Relaxed point defects in FePt2Co2Ni (Cmmm)

Each is one defect in a periodic cell, named by the atoms that it adds and removes. Nearby atoms may have rearranged, and its site needn't be the most stable one. Unless it was free, the lattice is the bulk crystal's, which may come from another functional.

One Fe vacancy (Co24Fe11Ni12Pt24, net moment 97 μB), relaxed in r2SCAN:
71
Lattice="-5.6788 5.4294 7.4114 5.6788 5.4294 7.4114 0 21.7175 14.8229" pbc="T T T"
Co 0 1.712 1.818
Pt 0 3.679 3.696
Ni 0 5.429 5.553
Fe -1.905 5.429 7.411
Fe 1.905 5.429 7.411
Pt -3.84 7.131 7.411
Pt 3.84 7.131 7.411
Pt 0 7.165 7.411
Fe 0 10.859 7.411
Co -1.899 7.207 9.264
Co 1.899 7.207 9.264
Co -3.779 9.089 9.264
Co 0 9.068 9.255
Co 3.779 9.089 9.264
Ni -1.897 10.859 9.253
Ni 1.897 10.859 9.253
Co 0 12.65 9.255
Pt -1.883 9.107 11.116
Pt 1.883 9.107 11.116
Fe -3.787 10.859 11.103
Fe 0 10.859 11.092
Fe 3.787 10.859 11.103
Pt -1.883 12.611 11.116
Pt 1.883 12.611 11.116
Pt 0 14.538 11.127
Ni -1.925 10.859 12.952
Ni 1.925 10.859 12.952
Co -3.78 12.637 12.971
Co 0 12.571 13.005
Co 3.78 12.637 12.971
Co -1.899 14.518 12.97
Co 1.899 14.518 12.97
Ni 0 16.288 12.983
Pt -3.768 14.513 14.823
Pt 0 14.519 14.823
Pt 3.768 14.513 14.823
Fe -1.89 16.288 14.823
Fe 1.89 16.288 14.823
Pt -3.768 18.063 14.823
Pt 0 18.057 14.823
Pt 3.768 18.063 14.823
Co 0 20.005 16.641
Ni 0 16.288 16.663
Co -1.899 18.058 16.676
Co 1.899 18.058 16.676
Co -3.78 19.94 16.675
Co 3.78 19.94 16.675
Ni -1.925 21.718 16.694
Ni 1.925 21.718 16.694
Pt 0 18.038 18.519
Pt -1.883 19.965 18.529
Pt 1.883 19.965 18.529
Fe -3.787 21.718 18.543
Fe 3.787 21.718 18.543
Pt -1.883 23.47 18.529
Pt 1.883 23.47 18.529
Fe 0 21.718 18.554
Co 0 19.926 20.39
Ni -1.897 21.718 20.393
Ni 1.897 21.718 20.393
Co -3.779 23.487 20.381
Co 0 23.509 20.39
Co 3.779 23.487 20.381
Co -1.899 25.369 20.382
Co 1.899 25.369 20.382
Pt -3.84 25.445 22.234
Pt 0 25.411 22.234
Pt 3.84 25.445 22.234
Ni 0 27.147 24.093
Pt 0 28.897 25.949
Co 0 30.864 27.827
